Relaxed crystal structures

CuSe2 (I-42m), no spin, relaxed in r2SCAN+rVV10:
{"group": "I-42m", "cell": {"a": 4.667, "c": 12.545}, "sites": [["Cu", "4c", 0, 0.5, 0], ["Se", "8i", 0.1791, 0.1791, 0.1329]]}
